Relaxed surfaces of BiOSe (I4/mmm)

Miller indices refer to the conventional cell with roughly a = 4.0 Å, c = 15.7 Å. A slab's termination, or an adsorbate's site, needn't be the most stable one. Unless it was free, the lattice is the bulk crystal's, which may come from another functional.

A (109) slab (28 Bi, 28 O and 28 Se atoms), relaxed in r2SCAN+rVV10:
84
Lattice="7.9577 0 0 -1.9894 19.497 0 0 0 25.4221" pbc="T T F"
Bi 0.061 1.339 7.32
Bi 4.05 1.339 7.323
Se 4.992 10.722 7.619
O 0.065 3.373 7.822
O 4.045 3.374 7.823
Se -0.011 14.502 7.985
Se 3.933 14.47 8.007
O 2.05 1.48 8.22
Se 6.763 9.35 8.193
O 6.029 1.527 8.253
Bi 5.911 16.344 8.627
Bi 1.916 16.383 8.615
O -1.959 19.403 8.954
O 2.036 19.405 8.957
Bi 6.351 4.011 9.077
Bi 2.392 4.053 9.088
Se 0.161 6.299 9.221
Se 4.119 6.324 9.207
Se 3.913 10.787 9.721
Se -0.073 10.724 9.761
O 0.007 17.351 9.806
O 3.989 17.355 9.829
Bi 2.033 0.044 10.09
Bi 6.017 0.042 10.11
Bi 5.82 13.006 10.295
Bi 1.971 13.156 10.302
O 1.96 15.497 10.601
O 5.927 15.487 10.61
Se 0.09 2.675 10.948
Se 4.065 2.679 10.945
Se -0.097 7.097 11.42
Se 3.899 7.11 11.416
O -0.023 13.665 11.448
O 3.907 13.677 11.465
Bi -0.082 16.026 11.724
Bi 3.93 16.052 11.73
Bi 1.864 9.469 11.992
Bi 5.955 9.491 11.961
O 1.917 11.859 12.206
Se 1.956 18.354 12.239
O 5.907 11.929 12.275
Se 5.946 18.356 12.255
Se -0.05 3.574 13.095
Se 3.942 3.56 13.101
O 3.898 10.022 13.053
O -0.051 10.036 13.163
Bi -0.055 12.512 13.341
Bi 3.933 12.386 13.415
Bi 1.927 5.864 13.615
Bi 5.864 5.911 13.613
O 1.911 8.235 13.887
O 5.934 8.269 13.898
Se 1.91 14.84 13.944
Se 5.883 14.795 13.922
Se -1.923 19.248 14.409
Se 2.059 19.225 14.4
O -0.042 6.423 14.746
O 3.924 6.437 14.734
Bi 3.863 8.918 15.029
Bi -0.063 8.755 15.075
Bi 5.995 2.382 15.238
Bi 2.012 2.376 15.251
O 1.985 4.562 15.523
O 5.961 4.57 15.531
Se 5.892 11.207 15.563
Se 1.911 11.125 15.665
Se 6.111 15.623 16.114
Se 2.091 15.581 16.173
Bi 0.377 17.864 16.263
Bi 4.33 17.899 16.272
O 0.014 2.519 16.392
O 4.002 2.515 16.386
Bi -0.092 5.526 16.726
Bi 3.904 5.575 16.716
O 2.027 0.936 17.124
O 6.01 0.902 17.091
Se 4.805 12.482 17.231
Se 1.928 7.436 17.342
Se 5.943 7.421 17.359
O 2.039 18.55 17.52
O 6.004 18.541 17.527
Se 3.04 11.084 17.745
Bi 0.04 1.079 18.025
Bi 4.028 1.088 18.02

A (112) slab (10 Bi, 10 O and 10 Se atoms), relaxed in r2SCAN+rVV10:
30
Lattice="5.627 0 0 0 8.2137 0 0 0 26.8183" pbc="T T F"
Bi 0 3.989 7.71
Se 2.813 5.253 7.777
O 1.332 2.39 8.291
O 4.295 2.39 8.291
Se 2.813 7.517 8.419
Bi 0 0.714 9.019
Bi 2.813 2.952 9.873
Se 0 4.368 10.446
O 1.383 1.248 10.771
O 4.244 1.248 10.771
Se 0 6.576 11.124
Bi 2.813 7.806 11.517
Bi 0 1.862 12.602
Se 2.813 3.234 13.087
O 1.385 0.252 13.409
O 4.242 0.252 13.409
Se 2.813 5.484 13.731
Bi 0 6.856 14.217
Bi 2.813 0.912 15.301
Se 0 2.141 15.695
O 1.383 7.47 16.047
O 4.244 7.47 16.047
Se 0 4.35 16.372
Bi 2.813 5.766 16.946
Bi 0 8.004 17.799
Se 2.813 1.201 18.399
O 1.332 6.328 18.528
O 4.295 6.328 18.528
Se 2.813 3.465 19.041
Bi 0 4.728 19.109

A (318) slab (20 Bi, 20 O and 20 Se atoms), relaxed in r2SCAN+rVV10:
60
Lattice="9.9563 0 0 -4.7702 11.6429 0 0 0 25.2243" pbc="T T F"
Se 5.167 1.919 7.308
O 1.975 1.288 7.504
Bi 2.668 3.287 7.779
Se 1.024 9.808 8.156
Bi -0.15 1.235 8.307
Se 6.946 2.951 8.458
O 0.471 3.293 8.492
O -2.167 9.336 8.55
Bi -1.385 11.425 8.768
Se 1.907 6.17 9.143
Bi 5.734 9.136 9.393
Se 2.741 10.71 9.5
O -3.767 11.34 9.529
O -1.398 5.657 9.567
Bi -0.819 7.901 9.748
Se 2.787 2.52 10.448
Bi 0.074 4.285 10.435
Bi 6.534 5.312 10.41
O -0.582 1.689 10.453
Se 3.639 6.901 10.563
O -2.979 7.696 10.557
Bi 7.205 1.732 11.173
O 5.366 9.695 11.524
Se -1.236 10.316 11.472
O 7.756 3.873 11.551
Bi 0.682 0.319 11.77
Se 4.592 3.152 11.762
Bi 3.206 9.534 12.278
Se -0.497 6.624 12.451
O 8.575 0.055 12.59
O 6.189 5.994 12.634
Se 0.534 11.068 12.773
Bi -3.169 8.157 12.947
Se 0.215 2.897 13.463
Bi 4.125 5.73 13.454
O 7.007 2.175 13.673
O 4.627 7.997 13.7
Se 1.273 7.376 13.752
Bi 7.558 4.317 14.051
O 3.016 9.996 14.667
Se -3.603 10.791 14.661
Bi 8.229 0.737 14.814
Bi 4.733 1.764 14.789
Se 2.02 3.529 14.776
O 5.389 4.359 14.772
Bi 0.855 9.79 15.476
O 6.205 0.391 15.657
O 3.804 6.351 15.695
Se -2.704 6.982 15.725
Bi 4.259 8.556 15.831
Se -1.87 11.521 16.081
Bi 1.421 6.267 16.457
O 4.336 2.756 16.732
O 2.204 8.356 16.674
Se 7.817 3.098 16.767
Bi 4.957 4.813 16.917
Se -0.988 7.884 17.068
Bi 2.139 2.762 17.445
O 2.832 4.761 17.72
Se -0.36 4.13 17.916

A (318) slab (20 Bi, 20 O and 20 Se atoms), relaxed in r2SCAN+rVV10:
60
Lattice="9.9563 0 0 -4.7702 11.6429 0 0 0 24.2597" pbc="T T F"
Se 3.5 9.403 7.123
Bi 1.438 1.236 7.254
O 2.573 2.964 7.321
Se 8.935 2.296 7.548
O 0.319 8.851 7.511
Bi 1.029 10.87 7.789
Se 4.389 5.788 7.921
Bi -1.796 8.76 8.36
O -1.171 10.865 8.446
O 1.002 5.257 8.543
Se 5.174 10.25 8.487
Bi 1.548 7.401 8.819
Se 5.186 2.079 9.113
Bi 2.719 3.9 9.177
Bi -0.982 4.613 9.207
O 1.655 1.214 9.393
Se 5.929 6.505 9.506
O -0.568 7.342 9.563
Bi -0.473 1.188 10.414
Se 1.219 10.054 10.44
Bi 3.136 0.017 10.53
O -2.186 9.342 10.474
O 0.105 3.408 10.603
Se 6.764 2.718 10.702
Bi 5.641 9.172 11.441
Se 1.961 6.155 11.454
O -3.742 11.376 11.581
O -1.392 5.568 11.703
Bi -0.849 7.737 11.803
Se 2.951 10.634 11.864
Se 2.651 2.539 12.395
Bi 6.45 5.436 12.457
O -2.963 7.605 12.556
O -0.612 1.797 12.679
Bi -0.039 4.001 12.818
Se 3.641 7.018 12.806
Se -1.162 10.455 13.557
Bi 7.236 1.513 13.73
O 5.497 9.765 13.657
Bi 0.888 0.343 13.846
Se 4.383 3.119 13.82
O 7.788 3.831 13.785
O 6.169 5.831 14.696
Se -0.327 6.668 14.754
O 8.717 0.316 14.867
Bi -3.372 8.56 15.052
Bi 2.883 9.273 15.083
Se 0.416 11.094 15.147
Bi 4.054 5.772 15.44
O 4.6 7.916 15.716
O 6.773 2.308 15.814
Se 0.428 2.923 15.773
Bi 7.398 4.413 15.9
Se 1.213 7.385 16.339
Bi 4.573 2.303 16.471
O 5.283 4.322 16.749
Se -3.333 10.878 16.712
O 3.028 10.209 16.939
Bi 8.934 0.294 17.005
Se 2.102 3.77 17.137

A (217) slab (16 Bi, 16 O and 16 Se atoms), relaxed in r2SCAN+rVV10:
48
Lattice="8.897 0 0 0.8897 9.9165 0 0 0 24.8453" pbc="T T F"
O 2.553 0.282 7.298
Se 2.496 7.06 7.427
Bi 4.929 8.689 7.611
Se 6.124 4.302 7.669
Bi 3.607 2.329 7.903
O 5.067 0.741 8.049
O 8.062 1.463 8.67
Se 7.881 8.128 8.664
Bi 0.908 0.059 8.863
Se 2.598 5.329 8.944
Bi 8.432 3.637 8.987
O 1.89 1.952 9.305
Bi 6.294 0.915 9.886
O 4.381 2.633 9.971
Se 7.999 6.472 10.284
Se 4.439 9.151 10.325
Bi 5.3 4.666 10.395
O 7.104 3.208 10.659
O 0.884 3.73 11.4
Bi 2.613 2.297 11.467
Se 8.839 0.449 11.656
Se 4.438 7.437 11.871
O 3.476 4.249 12.046
Bi 1.79 5.717 12.022
Bi 7.997 3.365 12.824
O 6.311 4.832 12.799
Se 5.348 1.644 12.975
Se 0.948 8.633 13.189
O 8.902 5.352 13.445
Bi 7.174 6.784 13.378
O 2.682 5.874 14.187
Bi 4.486 4.416 14.45
Se 6.237 9.847 14.52
Se 1.788 2.609 14.561
O 5.405 6.448 14.874
Bi 3.493 8.166 14.959
O 7.897 7.129 15.541
Se 7.189 3.752 15.901
Bi 1.355 5.444 15.859
Bi 8.879 9.022 15.982
Se 1.905 0.954 16.181
O 1.724 7.619 16.175
O 4.72 8.341 16.797
Bi 6.179 6.753 16.942
Bi 4.858 0.393 17.234
Se 3.662 4.779 17.176
Se 7.29 2.021 17.418
O 7.234 8.8 17.548

A (1 1 10) slab (16 Bi, 16 O and 16 Se atoms), relaxed in r2SCAN+rVV10:
48
Lattice="5.627 0 0 0 16.045 0 0 0 24.7753" pbc="T T F"
Se 0.182 14.038 7.229
Bi 0.163 1.252 7.345
O 4.442 3.104 7.724
O 1.487 3.078 7.77
Se 3.742 8.128 8.224
Bi 0.141 4.645 8.297
Bi 2.663 14.312 8.358
Se 2.974 11.603 8.451
O 1.56 0.675 8.88
O 4.402 0.697 8.879
Se 3.09 6.027 9.183
Bi 2.98 2.353 9.314
Se 5.529 8.764 9.562
Bi 5.439 12.284 9.582
O 1.552 14.164 10.251
O 4.379 14.069 10.373
Bi 0.062 15.845 10.59
Se 0.24 3.291 10.734
Bi 2.925 9.919 11.295
Se 2.761 6.641 11.4
O 1.463 11.627 11.716
O 4.233 11.667 11.679
Se 2.886 0.555 11.899
Bi 2.791 13.418 12.026
Bi 5.599 7.537 12.657
Se 0.066 4.355 12.784
O 1.415 9.287 13.002
O 4.271 9.329 12.97
Se 5.579 14.316 13.285
Bi 0.112 11.036 13.389
Se 3.052 1.619 13.949
Bi 2.869 5.11 14.092
O 1.559 6.886 14.311
O 4.359 6.79 14.432
Bi 2.624 8.668 15.102
Se 2.714 12.185 15.119
Bi 0.165 2.557 15.369
Se 0.282 14.926 15.504
O 1.583 4.214 15.806
O 4.369 4.233 15.8
Se 0.156 9.351 16.231
Bi 5.473 6.642 16.324
Bi 2.959 0.265 16.386
Se 0.932 12.824 16.461
O 4.304 1.833 16.916
O 1.631 1.806 16.955
Bi 2.974 3.658 17.338
Se 2.991 6.917 17.455

A (215) slab (14 Bi, 14 O and 14 Se atoms), relaxed in r2SCAN+rVV10 with the first 18 atoms held:
42
Lattice="8.897 0 0 -4.4485 8.9073 0 0 0 24.8791" pbc="T T F"
Se 6.228 5.013 10.313
Bi 0 6.701 10.367
O -1.779 8.231 10.513
O 0.89 8.675 11.283
Bi 3.559 1.297 11.429
Se 6.228 2.985 11.483
Se 2.669 5.902 11.855
Bi -3.559 7.59 11.909
O 8.007 0.212 12.054
O 1.779 0.656 12.825
Bi 0 2.186 12.97
Se 2.669 3.873 13.024
Se -0.89 6.791 13.396
Bi 1.779 8.478 13.451
O 4.449 1.101 13.596
O 7.118 1.545 14.367
Bi 5.338 3.074 14.512
Se -0.89 4.762 14.566
Se 4.417 3.272 7.342
O 5.236 6.408 7.545
Bi -2.102 4.918 7.569
Se 4.548 1.135 8.328
O -1.11 6.79 8.384
Bi -2.643 8.294 8.409
Se 0.758 4.174 8.716
Bi 3.508 5.808 9.008
O 1.852 7.321 9.159
O 4.511 7.767 9.768
Bi 7.009 0.356 9.886
Se 0.908 2.17 9.943
Se 4.43 7.606 14.936
Bi 2.778 0.512 14.993
O 0.827 2.009 15.112
O 3.486 2.454 15.72
Bi 1.83 3.968 15.871
Se 4.58 5.602 16.163
Bi 7.981 1.481 16.47
O 6.448 2.985 16.495
Se 0.79 8.64 16.551
O 0.102 3.368 17.334
Bi -1.457 4.857 17.31
Se 0.921 6.504 17.537
